Relaxed structures from a DFT study of these cases:
- the reaction Al* + pyridine(g) → Al(py)* (py = pyridine) at a top Al atom (originally bonded to 2 O and 2 F) on amorphous Al2O3 with 7.2 F per nm²
- the reaction Al(py)* + 3 F* → Al vacancy + AlF3(py)(g) (py = pyridine) at a top Al atom (originally bonded to 2 O and 2 F) on amorphous Al2O3 with 7.2 F per nm²
- the reaction Al* + 3 F* → Al vacancy + AlF3(g) at a top Al atom (originally bonded to 2 O and 2 F) on amorphous Al2O3 with 7.2 F per nm²
- the reaction Al* + 3 F* + pyridine(g) → Al vacancy + AlF3(py)(g) (py = pyridine) at a top Al atom (originally bonded to 2 O and 2 F) on amorphous Al2O3 with 7.2 F per nm²
- a top Al atom (originally bonded to 2 O and 2 F) carrying 1 py (py = pyridine) on amorphous Al2O3 with 7.2 F per nm²

They can include metastable forms and reference structures, such as a clean host or a free molecule. Learned potentials proposed many of the starting structures, and made any amorphous part.

A slab (Al36C5F8H11NO53), relaxed in r2SCAN+rVV10 with the first 52 atoms held:
114
Lattice="10.3634 0 0 -0.0736 10.699 0 0 0 30" pbc="T T F"
H 0.559 4.656 6
H 9.607 0.713 6.199
H 5.632 10.403 6.731
O 0.467 5.129 6.829
O 9.748 10.666 6.761
H 9.216 6.821 7.071
O 5.081 10.394 7.52
H 5.85 3.325 7.611
H 1.074 0.032 7.696
O 8.667 6.339 7.703
O 9.895 2.857 7.856
O 7.309 9.059 7.923
O 7.394 1.112 8.008
O 5.21 2.731 8.013
O 2.407 3.369 8.13
Al 9.449 4.684 8.081
Al 1.776 5.05 8.104
O 2.843 6.349 8.106
Al 8.641 10.293 8.097
O 1.708 0.529 8.281
Al 1.059 2.227 8.485
Al 5.694 1.061 8.626
O 7.882 4.029 8.639
O 9.609 8.793 8.656
Al 8.473 2.212 8.85
Al 5.698 9.097 8.78
Al 8.071 7.672 8.858
O 3.776 9.044 9.201
Al 3.864 3.176 9.336
O 0.419 4.942 9.326
O 9.387 0.712 9.424
Al 3.141 7.388 9.432
O 4.031 1.361 9.509
O 6.329 7.542 9.528
Al 2.936 10.63 9.5
O 5.972 10.427 9.972
Al 6.879 4.149 10.114
O 0.801 2.328 10.245
O 5.134 4.168 10.174
Al 10.305 8.272 10.16
O 1.593 7.613 10.329
O 9.011 7.104 10.36
O 7.605 2.534 10.503
O 2.728 4.054 10.619
Al 0.226 0.58 10.739
O 4.096 6.629 10.674
Al 0.954 4.024 10.781
O 1.936 10.629 10.955
O 7.274 5.504 11.122
Al 5.875 6.843 11.183
O 9.971 9.604 11.252
Al 4.009 4.947 11.604
Al 8.883 5.873 11.681
Al 5.935 10.135 11.653
O 10.045 4.489 11.888
Al 8.103 1.876 12.074
Al 1.962 7.389 12.068
O 6.353 8.445 12.182
O 9.797 1.257 12.259
O 2.35 5.79 12.44
O 6.986 0.587 12.564
O 5.294 5.873 12.578
O 4.452 10.593 12.554
Al 2.619 10.465 12.679
O 0.306 7.621 12.831
Al 10.029 9.282 12.962
O 3.715 3.957 13.148
O 2.857 8.564 13.06
O 2.37 1.549 13.215
O 8.023 3.24 13.165
O 8.808 5.959 13.47
O 0.977 10.257 13.549
Al 0.634 1.296 13.643
Al 9.58 4.195 13.739
Al 5.507 0.539 13.943
Al 6.95 8.515 13.888
Al 2.483 4.956 14.033
O 8.612 9.217 14.008
O 5.482 2.284 14.064
Al 3.665 2.464 14.072
Al 5.286 5.879 14.293
Al 10.258 6.69 14.342
O 0.745 5.168 14.416
O 0.027 2.697 14.458
Al 6.954 3.138 14.591
Al 2.946 7.904 14.723
O 3.587 6.253 14.792
O 6.558 7.082 14.785
O 6.38 9.995 14.762
F 3.972 0.755 14.95
O 6.205 4.649 15.115
F 1.257 7.676 15.213
Al 8.05 10.612 15.245
F 9.842 0.436 15.305
F 2.781 3.468 15.264
O 7.764 1.695 15.441
O 8.623 4.185 15.445
Al 7.631 5.743 15.666
F 9.18 6.871 15.728
F 3.723 8.891 15.788
Al 9.308 2.57 15.873
H 6.045 9.414 16.965
N 8.095 9.715 16.976
H 10.147 9.908 17.142
F 7.327 5.966 17.296
F 9.878 2.295 17.396
C 6.957 9.232 17.52
C 9.265 9.494 17.609
C 6.961 8.511 18.695
C 9.334 8.775 18.784
H 6.029 8.115 19.074
H 10.296 8.61 19.248
C 8.166 8.267 19.334
H 8.196 7.676 20.24

A slab (Al36C5F8H11NO53), relaxed in r2SCAN+rVV10 with the first 52 atoms held:
114
Lattice="10.3634 0 0 -0.0736 10.699 0 0 0 30" pbc="T T F"
H 0.559 4.656 6
H 9.607 0.713 6.199
H 5.632 10.403 6.731
O 0.467 5.129 6.829
O 9.748 10.666 6.761
H 9.216 6.821 7.071
O 5.081 10.394 7.52
H 5.85 3.325 7.611
H 1.074 0.032 7.696
O 8.667 6.339 7.703
O 9.895 2.857 7.856
O 7.309 9.059 7.923
O 7.394 1.112 8.008
O 5.21 2.731 8.013
O 2.407 3.369 8.13
Al 9.449 4.684 8.081
Al 1.776 5.05 8.104
O 2.843 6.349 8.106
Al 8.641 10.293 8.097
O 1.708 0.529 8.281
Al 1.059 2.227 8.485
Al 5.694 1.061 8.626
O 7.882 4.029 8.639
O 9.609 8.793 8.656
Al 8.473 2.212 8.85
Al 5.698 9.097 8.78
Al 8.071 7.672 8.858
O 3.776 9.044 9.201
Al 3.864 3.176 9.336
O 0.419 4.942 9.326
O 9.387 0.712 9.424
Al 3.141 7.388 9.432
O 4.031 1.361 9.509
O 6.329 7.542 9.528
Al 2.936 10.63 9.5
O 5.972 10.427 9.972
Al 6.879 4.149 10.114
O 0.801 2.328 10.245
O 5.134 4.168 10.174
Al 10.305 8.272 10.16
O 1.593 7.613 10.329
O 9.011 7.104 10.36
O 7.605 2.534 10.503
O 2.728 4.054 10.619
Al 0.226 0.58 10.739
O 4.096 6.629 10.674
Al 0.954 4.024 10.781
O 1.936 10.629 10.955
O 7.274 5.504 11.122
Al 5.875 6.843 11.183
O 9.971 9.604 11.252
Al 4.009 4.947 11.604
Al 5.926 10.091 11.642
Al 8.883 5.91 11.675
O 10.042 4.544 11.886
Al 1.975 7.338 12.041
Al 8.11 1.838 12.075
O 6.373 8.447 12.23
O 9.796 1.232 12.274
O 2.368 5.741 12.417
O 4.443 10.568 12.538
O 6.962 0.556 12.557
O 5.288 5.872 12.582
O 0.311 7.521 12.702
Al 2.596 10.45 12.682
Al 10.048 9.205 12.931
O 2.84 8.53 13.044
O 8.032 3.188 13.178
O 3.714 3.956 13.194
O 2.364 1.501 13.273
O 8.688 5.927 13.498
O 0.965 10.199 13.536
Al 0.598 1.24 13.738
Al 9.64 4.219 13.709
Al 5.539 0.541 13.868
Al 2.404 4.958 14.034
Al 7.051 8.568 13.959
O 8.803 8.627 13.983
O 5.51 2.277 14.137
Al 3.653 2.449 14.097
O 0.147 2.825 14.344
Al 5.196 5.903 14.294
Al 10.113 6.891 14.335
O 0.674 5.342 14.399
Al 7.007 3.141 14.633
Al 2.838 7.909 14.711
O 3.508 6.262 14.809
O 6.507 7.101 14.777
O 6.403 10.041 14.838
F 4.007 0.717 14.934
O 6.222 4.694 15.086
Al 7.73 5.735 15.092
F 1.134 7.797 15.192
F 10.082 0.764 15.324
F 2.75 3.472 15.292
O 8.618 4.154 15.372
O 7.742 1.814 15.689
Al 9.463 2.493 15.796
F 9.044 6.724 15.822
F 3.618 8.863 15.802
Al 7.212 0.227 16.218
F 8.067 9.924 17.136
H 5.991 2.754 17.187
N 5.667 0.716 17.314
F 10.062 2.598 17.342
C 5.272 1.997 17.468
H 5.11 9.422 17.554
C 4.757 10.434 17.694
C 4.021 2.33 17.938
H 3.735 3.37 18.005
C 3.488 10.696 18.176
C 3.133 1.312 18.271
H 2.835 9.87 18.423
H 2.121 1.547 18.581

A slab (Al36C5F8H11NO53), relaxed in r2SCAN+rVV10 with the first 52 atoms held:
114
Lattice="10.3634 0 0 -0.0736 10.699 0 0 0 30" pbc="T T F"
H 0.559 4.656 6
H 9.607 0.713 6.199
H 5.632 10.403 6.731
O 0.467 5.129 6.829
O 9.748 10.666 6.761
H 9.216 6.821 7.071
O 5.081 10.394 7.52
H 5.85 3.325 7.611
H 1.074 0.032 7.696
O 8.667 6.339 7.703
O 9.895 2.857 7.856
O 7.309 9.059 7.923
O 7.394 1.112 8.008
O 5.21 2.731 8.013
O 2.407 3.369 8.13
Al 9.449 4.684 8.081
Al 1.776 5.05 8.104
O 2.843 6.349 8.106
Al 8.641 10.293 8.097
O 1.708 0.529 8.281
Al 1.059 2.227 8.485
Al 5.694 1.061 8.626
O 7.882 4.029 8.639
O 9.609 8.793 8.656
Al 8.473 2.212 8.85
Al 5.698 9.097 8.78
Al 8.071 7.672 8.858
O 3.776 9.044 9.201
Al 3.864 3.176 9.336
O 0.419 4.942 9.326
O 9.387 0.712 9.424
Al 3.141 7.388 9.432
O 4.031 1.361 9.509
O 6.329 7.542 9.528
Al 2.936 10.63 9.5
O 5.972 10.427 9.972
Al 6.879 4.149 10.114
O 0.801 2.328 10.245
O 5.134 4.168 10.174
Al 10.305 8.272 10.16
O 1.593 7.613 10.329
O 9.011 7.104 10.36
O 7.605 2.534 10.503
O 2.728 4.054 10.619
Al 0.226 0.58 10.739
O 4.096 6.629 10.674
Al 0.954 4.024 10.781
O 1.936 10.629 10.955
O 7.274 5.504 11.122
Al 5.875 6.843 11.183
O 9.971 9.604 11.252
Al 4.009 4.947 11.604
Al 5.909 10.106 11.644
Al 8.893 5.871 11.675
O 10.039 4.482 11.914
Al 1.969 7.345 12.045
Al 8.102 1.844 12.065
O 9.835 1.357 12.18
O 6.363 8.442 12.2
O 2.353 5.746 12.422
O 6.949 0.578 12.517
O 5.283 5.876 12.578
O 4.441 10.553 12.578
O 0.311 7.518 12.702
Al 2.595 10.453 12.694
Al 10.004 9.215 12.972
O 2.814 8.538 13.071
O 2.333 1.531 13.248
O 8.018 3.152 13.217
O 3.716 3.974 13.201
O 8.663 5.853 13.493
Al 0.554 1.266 13.627
O 0.949 10.228 13.572
Al 9.593 4.096 13.783
Al 5.563 0.525 13.919
Al 7.035 8.502 13.901
Al 2.387 4.946 14.031
O 8.797 8.424 13.979
O 5.474 2.272 14.07
Al 3.646 2.444 14.082
F 9.105 0.167 14.233
Al 5.145 5.874 14.284
Al 10.069 6.821 14.291
O 0.633 5.231 14.388
O 10.329 2.583 14.611
Al 6.933 3.122 14.646
Al 2.817 7.909 14.737
O 3.471 6.257 14.816
O 6.456 7.084 14.77
O 6.561 10.039 14.762
F 4.014 0.707 14.952
O 6.17 4.682 15.073
Al 7.678 5.721 15.071
F 1.103 7.73 15.193
F 2.701 3.452 15.257
O 8.553 4.174 15.404
Al 8.068 0.161 15.644
O 7.591 1.862 15.758
F 9.018 6.676 15.825
F 3.6 8.848 15.848
Al 9.278 2.63 16.116
F 9.593 0.803 16.503
H 5.849 9.238 16.83
N 7.896 9.484 17.068
C 6.723 8.887 17.365
H 9.927 9.576 17.429
F 9.778 3.141 17.617
C 9.015 9.062 17.692
C 6.639 7.856 18.281
H 5.674 7.41 18.48
C 9 8.027 18.605
C 7.795 7.407 18.903
H 9.928 7.702 19.054
H 7.76 6.582 19.603
